Relaxed surfaces of In6WO12 (R-3)

Miller indices refer to the conventional cell with roughly a = 9.5 Å, c = 8.9 Å. A slab's termination, or an adsorbate's site, needn't be the most stable one. Unless it was free, the lattice is the bulk crystal's, which may come from another functional.

A (0001) slab (24 In, 48 O and 4 W atoms), relaxed in r2SCAN+rVV10:
76
Lattice="9.4861 0 0 4.743 8.2152 0 0 0 25.7899" pbc="T T F"
O 1.63 0.049 7.37
O 8.629 1.387 7.37
O 3.97 6.779 7.37
O 10.674 3.952 7.815
O 7.571 5.21 7.815
O 10.212 7.268 7.815
W 0 0 8.184
In 8.712 3.397 8.294
In 11.674 5.847 8.294
In 8.072 7.186 8.294
In 6.083 0.836 8.711
In 2.425 2.529 8.711
In 5.721 4.85 8.711
O 3.847 1.014 8.86
O 6.684 2.825 8.86
O 3.698 4.376 8.86
O 10.101 1.549 9.469
O 5.777 6.908 9.469
O 12.58 7.974 9.469
O 8.734 4.047 10.369
O 11.101 5.54 10.369
O 8.624 6.843 10.369
O 5.846 1.09 10.876
O 2.764 2.607 10.876
O 5.619 4.518 10.876
In 3.845 0.712 11.184
In 6.947 2.974 11.184
In 3.437 4.53 11.184
W 9.486 5.477 11.461
In 10.323 2.027 11.577
In 6.08 6.477 11.577
In 12.056 7.926 11.577
O 1.973 0.19 11.964
O 8.335 1.614 11.964
O 3.921 6.411 11.964
O 10.377 4.148 12.483
O 7.89 5.369 12.483
O 10.191 6.913 12.483
O 4.038 1.302 13.306
O 6.339 2.846 13.306
O 3.852 4.067 13.306
O 10.308 1.804 13.826
O 5.894 6.601 13.826
O 12.256 8.025 13.826
In 2.174 0.289 14.213
In 8.149 1.738 14.213
In 3.907 6.188 14.213
W 4.743 2.738 14.329
In 10.792 3.686 14.606
In 7.282 5.242 14.606
In 10.384 7.503 14.606
O 8.61 3.698 14.914
O 11.465 5.608 14.914
O 8.383 7.125 14.914
O 5.605 1.372 15.421
O 3.128 2.675 15.421
O 5.495 4.168 15.421
O 1.649 0.241 16.32
O 8.452 1.307 16.32
O 4.128 6.666 16.32
O 10.531 3.839 16.93
O 7.545 5.39 16.93
O 10.382 7.201 16.93
In 8.509 3.365 17.079
In 11.804 5.686 17.079
In 8.146 7.379 17.079
In 6.157 1.029 17.496
In 2.555 2.369 17.496
In 5.517 4.818 17.496
W 0 0 17.606
O 4.017 0.947 17.975
O 6.658 3.005 17.975
O 3.555 4.263 17.975
O 10.259 1.436 18.42
O 5.6 6.828 18.42
O 12.599 8.166 18.42

A (21-31) slab (24 In, 48 O and 4 W atoms), relaxed in r2SCAN+rVV10:
76
Lattice="6.2333 0 0 2.9548 12.6878 0 0 0 27.2544" pbc="T T F"
O 5.831 4.341 7.452
O 5.135 9.018 8.369
O 4.89 12.681 8.478
O 2.098 7.315 8.599
O 5.351 1.803 8.711
O 1.588 2.888 8.75
In 3.262 1.561 9.036
W 6.161 3.626 8.972
In 5.807 10.803 9.18
In 6.36 7.476 9.297
In 2.872 5.54 9.413
In 3.021 12.679 9.368
In 3.288 8.767 9.543
O 4.212 3.952 9.579
O 6.869 5.304 9.719
O 7.219 12.226 9.75
O 4.461 6.972 10.02
O 3.858 10.739 10.13
O 7.183 9.345 10.198
O 3.142 1.77 11.1
O 6.265 3.206 11.147
O 0.067 0.257 11.479
O 2.81 5.383 11.509
O 2.887 8.55 11.709
In 4.11 3.54 11.847
O 6.611 7.236 11.836
In 4.248 0.101 11.994
In 4.239 6.891 12.13
In 1.263 1.731 12.222
In 7.106 5.02 12.173
W 7.241 8.983 12.189
In 3.835 10.971 12.267
O 5.517 9.594 12.423
O 7.907 10.814 12.457
O 5.115 5.058 12.91
O 5.314 12.547 12.858
O 2.129 3.348 13.108
O 4.85 1.957 13.27
O 7.616 8.681 13.984
O 4.105 7.29 14.146
O 7.351 5.58 14.345
O 3.874 10.779 14.397
O 0.716 1.044 14.831
O 7.515 12.512 14.797
In 4.97 8.908 15.032
In 5.353 12.355 14.987
W 5.225 1.655 15.065
In 1.995 3.747 15.125
In 5.36 5.618 15.081
In 8.218 10.538 15.261
O 5.855 3.403 15.418
In 2.124 7.098 15.408
O 3.347 2.089 15.545
O 3.424 5.256 15.745
O 6.167 10.381 15.775
O 6.202 7.433 16.108
O 3.091 8.869 16.155
O 5.283 1.294 17.056
O 5.33 12.588 17.124
O 1.772 3.667 17.234
O 5.597 5.334 17.535
O 8.202 11.101 17.505
In 2.945 1.871 17.712
O 2.021 6.686 17.676
In 3.361 5.099 17.842
In 6.167 10.648 17.887
In 6.106 3.162 17.958
In 3.381 12.523 18.074
In 2.971 9.077 18.218
W 6.305 7.013 18.282
O 4.645 7.751 18.504
O 7.116 8.836 18.543
O 4.136 3.323 18.656
O 4.298 10.645 18.776
O 1.099 1.62 18.885
O 6.636 6.297 19.802

A (10-11) slab (12 In, 24 O and 2 W atoms), relaxed in r2SCAN+rVV10:
38
Lattice="6.2333 0 0 -0.9849 6.155 0 0 0 25.7935" pbc="T T F"
O 5.325 2.954 7.311
O 2.716 1.446 7.464
In 0.835 2.166 7.701
O -0.462 6.036 8.139
In 1.661 5.77 8.341
O 2.065 3.81 8.62
In 3.97 2.688 8.783
O 4.4 0.369 9.335
O 0.422 1.836 9.855
W 5.118 6.143 9.912
O 4.904 4.277 10.116
O 0.886 5.695 10.419
In 1.331 3.55 10.745
O 3.172 2.373 10.796
O 5.615 0.221 11.729
In 3.261 0.516 11.803
In 4.339 3.704 12.22
O 2.471 4.605 12.348
O 0.145 3.175 12.441
O 1.792 0.394 13.445
O 4.118 1.825 13.353
In -0.076 1.296 13.573
In 1.002 4.484 13.991
O 4.881 4.779 14.065
In 2.932 1.45 15.048
O 1.091 2.627 14.997
O 2.393 5.46 15.375
O 5.593 0.723 15.677
O 3.841 3.164 15.939
W 4.394 5.012 15.882
O -0.137 4.631 16.459
In 0.294 2.312 17.011
O 2.198 1.19 17.174
In 1.617 5.385 17.453
O 3.741 5.119 17.655
In 3.428 2.834 18.092
O 1.548 3.554 18.33
O 5.171 2.046 18.483

A (0001) slab (36 In, 72 O and 6 W atoms), relaxed in r2SCAN+rVV10 with the first 38 atoms held:
114
Lattice="9.4861 0 0 4.743 8.2152 0 0 0 31.7425" pbc="T T F"
O 4.075 1.278 13.323
O 6.342 2.89 13.323
O 3.813 4.047 13.323
O 10.336 1.796 13.837
O 5.873 6.581 13.837
O 12.249 8.053 13.837
In 2.209 0.276 14.183
In 8.143 1.776 14.183
In 3.877 6.164 14.183
W 4.743 2.738 14.383
In 10.83 3.701 14.583
In 7.277 5.201 14.583
In 10.352 7.528 14.583
O 8.636 3.681 14.929
O 11.466 5.639 14.929
O 8.356 7.111 14.929
O 5.673 1.43 15.444
O 3.144 2.587 15.444
O 5.411 4.199 15.444
O 1.599 0.151 16.299
O 8.556 1.309 16.299
O 4.075 6.755 16.299
O 10.616 3.843 16.813
O 7.506 5.315 16.813
O 10.336 7.273 16.813
In 8.62 3.425 17.159
In 11.696 5.753 17.159
In 8.143 7.252 17.159
W 0 0 17.359
In 6.087 0.963 17.56
In 2.534 2.463 17.56
In 5.609 4.79 17.56
O 3.893 0.942 17.905
O 6.723 2.9 17.905
O 3.613 4.373 17.905
O 10.154 1.46 18.42
O 5.673 6.906 18.42
O 12.631 8.064 18.42
O 1.63 0.053 7.378
O 8.625 1.385 7.378
O 3.974 6.777 7.378
O 10.671 3.947 7.813
O 7.568 5.216 7.813
O 10.219 7.268 7.813
W 0 0 8.193
In 8.707 3.399 8.29
In 11.675 5.841 8.29
In 8.076 7.19 8.29
In 6.088 0.839 8.71
In 2.425 2.524 8.71
In 5.716 4.853 8.71
O 3.854 1.015 8.857
O 6.68 2.83 8.857
O 3.695 4.37 8.857
O 10.101 1.549 9.477
O 5.777 6.908 9.477
O 12.58 7.973 9.477
O 8.718 4.058 10.362
O 11.099 5.521 10.362
O 8.641 6.851 10.362
O 5.854 1.102 10.876
O 2.77 2.595 10.876
O 5.605 4.519 10.876
In 3.858 0.714 11.194
In 6.939 2.985 11.194
In 3.432 4.517 11.194
W 9.486 5.477 11.445
In 10.333 2.021 11.584
In 6.07 6.472 11.584
In 12.056 7.938 11.584
O 1.983 0.179 11.96
O 8.34 1.628 11.96
O 3.907 6.409 11.96
O 10.368 4.141 12.473
O 7.888 5.381 12.473
O 10.202 6.909 12.473
O 8.77 4.045 19.269
O 11.084 5.573 19.269
O 8.604 6.813 19.269
O 5.889 1.111 19.782
O 2.76 2.56 19.782
O 5.58 4.545 19.782
In 3.896 0.718 20.159
In 6.916 3.015 20.159
In 3.417 4.482 20.159
W 9.486 5.477 20.297
In 10.371 2.025 20.549
In 6.054 6.437 20.549
In 12.034 7.969 20.549
O 1.973 0.143 20.867
O 8.376 1.637 20.867
O 3.881 6.435 20.867
O 10.331 4.102 21.381
O 7.874 5.432 21.381
O 10.254 6.896 21.381
O 4.128 1.189 22.265
O 6.392 2.98 22.265
O 3.709 4.046 22.265
O 10.375 1.724 22.885
O 5.791 6.583 22.885
O 12.292 8.123 22.885
In 2.318 0.215 23.033
In 8.141 1.9 23.033
In 3.77 6.101 23.033
W 4.743 2.738 23.549
In 10.896 3.763 23.452
In 7.297 5.113 23.452
In 10.265 7.554 23.452
O 8.753 3.685 23.93
O 11.404 5.738 23.93
O 8.301 7.007 23.93
O 5.604 1.354 24.365
O 3.114 2.685 24.365
O 5.512 4.176 24.365
